Relaxed structures from a DFT study of Si on P's site in free-standing monolayer phosphorene

They can include metastable forms and reference structures, such as a clean host or a free molecule. Learned potentials proposed many of the starting structures, and made any amorphous part.

A slab (P143Si, net moment 1 μB), relaxed in HSE06:
144
Lattice="19.7035 0 0 0 27.4992 0 0 0 18" pbc="T T F"
P 1.684 25.57 7.807
P 18.02 25.57 7.808
P 0 26.985 7.785
P 4.927 2.735 7.937
P 8.211 2.742 7.914
P 11.493 2.742 7.914
P 14.776 2.735 7.937
P 4.938 25.602 7.869
P 8.216 25.59 7.873
P 11.488 25.59 7.873
P 14.766 25.602 7.869
P 3.299 27.079 7.858
P 6.583 27.068 7.857
P 9.852 27.064 7.86
P 13.121 27.068 7.857
P 16.404 27.079 7.858
P 1.653 2.706 8.034
P 18.05 2.706 8.034
P 3.278 4.199 8.006
P 6.565 4.207 7.973
P 9.852 4.212 7.959
P 13.139 4.207 7.973
P 16.426 4.199 8.006
P 1.641 21.011 8.021
P 4.921 20.999 8.017
P 8.208 20.99 8.005
P 11.496 20.99 8.006
P 14.783 20.999 8.018
P 18.063 21.011 8.021
P 0 22.478 7.977
P 3.285 22.473 7.98
P 6.568 22.461 7.96
P 9.852 22.456 7.956
P 13.136 22.461 7.96
P 16.419 22.474 7.98
P 0 4.155 8.052
P 1.641 7.289 8.089
P 4.927 7.303 8.07
P 8.209 7.311 8.057
P 11.495 7.311 8.057
P 14.777 7.303 8.07
P 18.063 7.289 8.089
P 0 8.757 8.106
P 3.278 8.762 8.103
P 6.565 8.777 8.093
P 9.852 8.779 8.09
P 13.139 8.777 8.093
P 16.426 8.762 8.103
P 1.642 11.868 8.137
P 4.925 11.869 8.134
P 8.21 11.872 8.133
P 11.494 11.872 8.133
P 14.779 11.87 8.134
P 18.062 11.868 8.137
P 0 13.335 8.141
P 3.283 13.337 8.14
P 6.566 13.338 8.139
P 9.852 13.34 8.138
P 13.137 13.338 8.139
P 16.421 13.337 8.14
P 1.641 16.436 8.118
P 4.924 16.434 8.118
P 8.209 16.432 8.116
P 11.495 16.432 8.116
P 14.78 16.434 8.118
P 18.063 16.436 8.118
P 0 17.904 8.098
P 3.283 17.903 8.096
P 6.567 17.9 8.093
P 9.852 17.898 8.09
P 13.137 17.9 8.093
P 16.421 17.903 8.096
Si 0 0.379 9.861
P 6.595 0.381 9.938
P 9.852 0.389 9.938
P 13.109 0.381 9.937
P 1.646 24.857 9.917
P 18.058 24.857 9.918
P 3.332 0.353 9.961
P 16.372 0.353 9.961
P 4.953 1.831 9.979
P 14.751 1.831 9.979
P 8.22 1.857 9.964
P 11.484 1.857 9.964
P 6.569 23.347 10.008
P 9.852 23.339 10.007
P 13.135 23.347 10.009
P 0 23.398 10.017
P 3.282 23.374 10.027
P 16.422 23.374 10.027
P 4.938 24.825 9.967
P 8.214 24.809 9.968
P 11.49 24.809 9.968
P 14.766 24.825 9.967
P 1.712 1.82 10.094
P 17.992 1.82 10.094
P 0 4.96 10.132
P 3.297 4.967 10.101
P 6.573 4.965 10.076
P 9.852 4.966 10.063
P 13.13 4.965 10.076
P 16.407 4.967 10.101
P 4.936 6.439 10.128
P 8.213 6.435 10.112
P 11.491 6.435 10.112
P 14.768 6.439 10.128
P 9.852 18.765 10.149
P 1.641 20.24 10.118
P 4.927 20.237 10.117
P 8.21 20.234 10.109
P 11.494 20.234 10.109
P 14.777 20.237 10.117
P 18.063 20.24 10.118
P 1.646 6.429 10.15
P 18.057 6.429 10.15
P 0 9.559 10.192
P 3.284 9.56 10.19
P 6.569 9.562 10.184
P 9.852 9.562 10.183
P 13.135 9.562 10.184
P 16.419 9.56 10.19
P 1.642 11.029 10.207
P 4.926 11.031 10.205
P 8.21 11.033 10.203
P 11.494 11.033 10.203
P 14.778 11.031 10.204
P 18.062 11.029 10.207
P 0 14.165 10.215
P 3.283 14.164 10.215
P 6.567 14.165 10.214
P 9.852 14.165 10.214
P 13.137 14.165 10.214
P 16.42 14.164 10.215
P 1.642 15.635 10.204
P 4.925 15.635 10.204
P 8.209 15.635 10.203
P 11.495 15.635 10.203
P 14.779 15.635 10.204
P 18.062 15.635 10.204
P 0 18.77 10.157
P 3.283 18.77 10.155
P 6.568 18.765 10.152
P 13.136 18.765 10.152
P 16.421 18.77 10.155

A slab (P143Si, charge +1), relaxed in rev-vdW-DF2:
144
Lattice="19.8523 0 0 0 27.2467 0 0 0 18" pbc="T T F"
P 0 26.771 7.627
P 1.706 25.331 7.685
P 18.146 25.331 7.685
P 5.002 25.34 7.816
P 14.851 25.34 7.817
P 6.653 26.842 7.829
P 13.2 26.842 7.829
P 3.356 26.853 7.76
P 16.497 26.853 7.76
P 8.288 25.329 7.871
P 11.565 25.329 7.871
P 9.926 26.836 7.858
P 4.961 2.701 7.994
P 8.271 2.718 7.962
P 11.582 2.718 7.963
P 14.892 2.701 7.994
P 9.926 4.213 8.04
P 9.926 22.249 8.032
P 6.615 22.26 8.04
P 13.237 22.26 8.04
P 1.651 2.636 8.105
P 18.201 2.636 8.105
P 3.28 4.156 8.134
P 6.608 4.203 8.065
P 13.245 4.203 8.065
P 16.572 4.156 8.135
P 8.266 20.76 8.125
P 11.586 20.76 8.125
P 0 22.3 8.069
P 3.301 22.301 8.077
P 16.552 22.301 8.077
P 0 4.109 8.174
P 1.653 7.156 8.224
P 4.957 7.176 8.187
P 8.27 7.194 8.157
P 11.583 7.194 8.157
P 14.896 7.176 8.187
P 18.2 7.156 8.224
P 0 8.644 8.194
P 3.296 8.656 8.19
P 6.607 8.678 8.17
P 9.926 8.687 8.166
P 13.246 8.678 8.171
P 16.556 8.657 8.19
P 1.654 11.745 8.182
P 4.961 11.746 8.18
P 8.271 11.748 8.177
P 11.581 11.748 8.177
P 14.891 11.746 8.18
P 18.198 11.745 8.182
P 0 13.236 8.192
P 3.307 13.239 8.192
P 6.615 13.242 8.19
P 9.926 13.244 8.188
P 13.237 13.242 8.19
P 16.545 13.239 8.192
P 1.651 16.317 8.23
P 4.955 16.309 8.227
P 8.267 16.305 8.219
P 11.586 16.305 8.219
P 14.898 16.309 8.227
P 18.201 16.317 8.23
P 6.61 17.798 8.233
P 9.926 17.793 8.223
P 13.242 17.798 8.233
P 1.649 20.822 8.169
P 4.94 20.797 8.162
P 14.912 20.797 8.162
P 18.203 20.822 8.169
P 0 17.805 8.259
P 3.305 17.804 8.251
P 16.547 17.804 8.251
Si 0 0.179 9.816
P 3.368 0.254 9.932
P 16.484 0.253 9.933
P 1.644 24.789 9.87
P 18.209 24.789 9.87
P 6.653 0.323 9.974
P 9.926 0.347 9.994
P 13.199 0.323 9.974
P 8.279 1.833 10.044
P 11.574 1.833 10.044
P 8.28 24.637 10.031
P 11.572 24.637 10.031
P 4.992 24.693 9.988
P 14.861 24.693 9.988
P 4.981 1.772 10.061
P 14.871 1.772 10.061
P 9.926 23.14 10.11
P 6.611 23.168 10.111
P 13.242 23.168 10.112
P 0 23.323 10.121
P 3.286 23.278 10.141
P 16.566 23.278 10.141
P 1.69 1.654 10.186
P 18.162 1.654 10.186
P 6.625 4.873 10.227
P 9.926 4.878 10.205
P 13.227 4.874 10.227
P 0 4.854 10.31
P 3.321 4.867 10.281
P 16.531 4.867 10.282
P 1.656 6.351 10.34
P 4.971 6.369 10.299
P 8.275 6.375 10.267
P 11.578 6.375 10.267
P 14.881 6.369 10.299
P 18.196 6.351 10.34
P 0 9.46 10.313
P 3.308 9.46 10.311
P 6.616 9.458 10.298
P 9.926 9.458 10.295
P 13.236 9.458 10.298
P 16.544 9.461 10.311
P 1.653 10.95 10.302
P 4.963 10.953 10.301
P 8.271 10.953 10.297
P 11.582 10.953 10.297
P 14.889 10.953 10.301
P 18.199 10.95 10.302
P 0 14.005 10.322
P 3.308 14.005 10.323
P 6.617 14.006 10.322
P 9.926 14.01 10.32
P 13.235 14.007 10.322
P 16.544 14.005 10.323
P 1.653 15.496 10.345
P 4.961 15.499 10.344
P 8.27 15.504 10.338
P 11.582 15.504 10.338
P 14.891 15.499 10.344
P 18.199 15.496 10.345
P 6.616 18.602 10.349
P 9.926 18.598 10.339
P 13.237 18.602 10.349
P 1.652 20.111 10.321
P 4.963 20.105 10.317
P 8.272 20.098 10.289
P 11.58 20.098 10.289
P 14.889 20.105 10.317
P 18.2 20.111 10.321
P 0 18.616 10.373
P 3.304 18.614 10.366
P 16.548 18.614 10.366

A slab (P143Si, net moment 1 μB), relaxed in rev-vdW-DF2:
144
Lattice="19.8523 0 0 0 27.2467 0 0 0 18" pbc="T T F"
P 1.689 25.342 7.782
P 18.164 25.343 7.783
P 0 26.792 7.772
P 6.635 26.849 7.848
P 13.218 26.849 7.849
P 3.33 26.861 7.841
P 16.522 26.862 7.841
P 4.964 2.698 7.946
P 8.272 2.706 7.921
P 11.58 2.706 7.921
P 14.889 2.698 7.946
P 6.616 22.279 7.933
P 9.926 22.273 7.927
P 13.236 22.279 7.932
P 8.279 25.345 7.86
P 11.574 25.345 7.859
P 4.978 25.357 7.851
P 14.874 25.357 7.851
P 9.926 26.844 7.854
P 3.295 4.175 8.03
P 6.613 4.195 7.987
P 9.926 4.2 7.969
P 13.239 4.195 7.987
P 16.558 4.175 8.03
P 9.926 17.761 8.048
P 1.649 20.819 8.004
P 4.954 20.796 7.994
P 8.269 20.781 7.975
P 11.584 20.781 7.975
P 14.899 20.796 7.995
P 18.204 20.819 8.004
P 0 22.311 7.962
P 3.309 22.299 7.957
P 16.544 22.299 7.957
P 1.662 2.651 8.055
P 18.19 2.651 8.054
P 0 4.124 8.076
P 1.652 7.186 8.105
P 4.962 7.206 8.076
P 8.27 7.22 8.056
P 11.582 7.22 8.056
P 14.891 7.206 8.076
P 18.2 7.186 8.105
P 0 8.678 8.103
P 3.299 8.686 8.098
P 6.611 8.707 8.082
P 9.926 8.712 8.078
P 13.241 8.707 8.082
P 16.554 8.686 8.098
P 1.653 11.737 8.104
P 4.96 11.739 8.098
P 8.271 11.742 8.094
P 11.582 11.742 8.094
P 14.892 11.739 8.098
P 18.199 11.737 8.104
P 0 13.229 8.101
P 3.306 13.231 8.099
P 6.614 13.233 8.094
P 9.926 13.235 8.092
P 13.239 13.233 8.094
P 16.547 13.231 8.099
P 1.652 16.279 8.081
P 4.957 16.275 8.076
P 8.269 16.27 8.07
P 11.584 16.271 8.07
P 14.895 16.275 8.076
P 18.201 16.279 8.081
P 0 17.771 8.071
P 3.305 17.77 8.065
P 6.614 17.765 8.054
P 13.239 17.765 8.054
P 16.547 17.77 8.065
Si 0 0.275 9.949
P 1.659 24.678 9.939
P 18.194 24.678 9.939
P 3.356 0.324 9.996
P 16.496 0.324 9.996
P 6.645 0.357 9.981
P 9.926 0.366 9.984
P 13.208 0.357 9.981
P 4.987 1.827 10.034
P 14.865 1.827 10.034
P 8.281 1.856 10.016
P 11.571 1.856 10.017
P 6.618 23.116 10.032
P 9.926 23.105 10.029
P 13.235 23.116 10.032
P 4.98 24.624 9.994
P 8.277 24.599 9.998
P 11.576 24.599 9.998
P 14.872 24.624 9.994
P 6.625 4.904 10.137
P 9.926 4.907 10.12
P 13.228 4.904 10.137
P 1.653 20.082 10.145
P 4.965 20.076 10.139
P 8.273 20.071 10.123
P 11.58 20.071 10.123
P 14.887 20.076 10.139
P 18.199 20.082 10.146
P 0 23.2 10.057
P 3.302 23.162 10.056
P 16.551 23.163 10.055
P 1.7 1.777 10.153
P 18.152 1.777 10.153
P 0 4.885 10.204
P 3.323 4.898 10.17
P 16.529 4.898 10.171
P 1.657 6.381 10.219
P 4.972 6.399 10.187
P 8.275 6.401 10.165
P 11.577 6.401 10.165
P 14.88 6.399 10.187
P 18.195 6.381 10.219
P 0 9.461 10.228
P 3.309 9.462 10.225
P 6.618 9.466 10.213
P 9.926 9.467 10.21
P 13.234 9.465 10.213
P 16.543 9.462 10.225
P 1.654 10.954 10.228
P 4.962 10.958 10.222
P 8.272 10.962 10.218
P 11.581 10.962 10.218
P 14.89 10.958 10.222
P 18.198 10.954 10.228
P 0 14.021 10.222
P 3.308 14.02 10.22
P 6.617 14.02 10.216
P 9.926 14.021 10.214
P 13.236 14.02 10.216
P 16.544 14.02 10.22
P 1.654 15.514 10.212
P 4.962 15.515 10.209
P 8.271 15.515 10.203
P 11.581 15.515 10.203
P 14.89 15.515 10.209
P 18.198 15.514 10.212
P 0 18.589 10.181
P 3.306 18.587 10.176
P 6.617 18.578 10.165
P 9.926 18.575 10.158
P 13.235 18.578 10.165
P 16.546 18.587 10.176

A slab (P143Si, charge -1), relaxed in rev-vdW-DF2:
144
Lattice="19.8523 0 0 0 27.2467 0 0 0 18" pbc="T T F"
P 9.926 26.837 7.847
P 4.964 2.687 7.876
P 8.273 2.689 7.862
P 11.58 2.689 7.862
P 14.889 2.687 7.876
P 3.303 4.176 7.907
P 6.616 4.178 7.891
P 9.926 4.181 7.881
P 13.236 4.178 7.891
P 16.549 4.176 7.907
P 1.65 7.192 7.943
P 4.965 7.214 7.928
P 8.271 7.229 7.917
P 11.581 7.229 7.917
P 14.887 7.214 7.928
P 18.202 7.192 7.943
P 6.613 8.717 7.94
P 9.926 8.72 7.937
P 13.239 8.717 7.94
P 1.651 16.279 7.95
P 4.957 16.276 7.946
P 8.269 16.269 7.943
P 11.583 16.269 7.943
P 14.895 16.276 7.946
P 18.201 16.279 7.95
P 0 17.775 7.932
P 3.304 17.772 7.932
P 6.616 17.764 7.932
P 9.926 17.76 7.93
P 13.237 17.764 7.932
P 16.548 17.772 7.932
P 1.646 20.829 7.926
P 4.959 20.802 7.911
P 8.27 20.797 7.906
P 11.582 20.797 7.906
P 14.894 20.802 7.911
P 18.206 20.829 7.926
P 0 22.331 7.902
P 3.312 22.307 7.894
P 6.617 22.291 7.887
P 9.926 22.287 7.884
P 13.236 22.291 7.887
P 16.54 22.307 7.894
P 1.654 25.349 7.898
P 8.271 25.346 7.86
P 11.582 25.346 7.859
P 18.199 25.349 7.898
P 4.956 25.356 7.886
P 14.897 25.356 7.886
P 0 26.835 7.917
P 3.303 26.848 7.899
P 6.618 26.839 7.855
P 13.235 26.839 7.855
P 16.549 26.848 7.899
P 1.669 2.649 7.969
P 18.183 2.649 7.969
P 0 4.121 7.962
P 0 8.688 7.96
P 3.299 8.693 7.952
P 16.553 8.693 7.952
P 1.652 11.738 7.959
P 4.959 11.742 7.954
P 8.27 11.747 7.952
P 11.582 11.747 7.952
P 14.894 11.742 7.954
P 18.2 11.738 7.959
P 0 13.232 7.96
P 3.304 13.233 7.958
P 6.612 13.236 7.955
P 9.926 13.239 7.953
P 13.24 13.236 7.955
P 16.549 13.233 7.958
P 3.328 0.4 10.02
P 6.632 0.39 9.969
P 9.926 0.386 9.964
P 13.22 0.39 9.969
P 16.525 0.4 10.02
P 4.984 1.873 9.986
P 8.28 1.877 9.972
P 11.572 1.877 9.972
P 14.868 1.873 9.985
P 3.322 4.917 10.041
P 6.623 4.932 10.025
P 9.926 4.935 10.014
P 13.229 4.932 10.025
P 16.53 4.917 10.041
P 4.967 6.422 10.044
P 8.274 6.426 10.031
P 11.579 6.426 10.031
P 14.885 6.422 10.044
P 9.926 18.551 10.048
P 8.272 20.044 10.039
P 11.58 20.044 10.039
P 4.964 20.051 10.045
P 14.888 20.051 10.045
P 0 23.123 10.033
P 3.31 23.094 10.016
P 6.621 23.089 10.003
P 9.926 23.089 9.998
P 13.232 23.089 10.003
P 16.543 23.094 10.016
P 1.667 24.605 10.038
P 4.969 24.581 10.011
P 8.273 24.58 9.988
P 11.579 24.58 9.988
P 14.883 24.581 10.011
P 18.186 24.605 10.038
P 1.673 1.858 10.076
P 18.179 1.858 10.076
P 0 4.901 10.083
P 1.656 6.399 10.064
P 18.197 6.399 10.064
P 0 9.46 10.088
P 3.308 9.462 10.081
P 6.618 9.473 10.071
P 9.926 9.476 10.069
P 13.234 9.473 10.071
P 16.544 9.462 10.081
P 1.653 10.956 10.084
P 4.959 10.961 10.078
P 8.271 10.969 10.075
P 11.582 10.969 10.075
P 14.893 10.961 10.078
P 18.199 10.956 10.084
P 0 14.016 10.084
P 3.306 14.016 10.081
P 6.614 14.016 10.078
P 9.926 14.015 10.078
P 13.239 14.016 10.078
P 16.546 14.016 10.081
P 1.653 15.512 10.08
P 4.96 15.51 10.076
P 8.27 15.508 10.073
P 11.582 15.508 10.073
P 14.893 15.51 10.076
P 18.199 15.512 10.08
P 0 18.567 10.054
P 3.304 18.565 10.053
P 6.616 18.554 10.051
P 13.237 18.554 10.051
P 16.548 18.565 10.053
P 1.653 20.062 10.059
P 18.199 20.062 10.059
Si 0 0.274 10.153
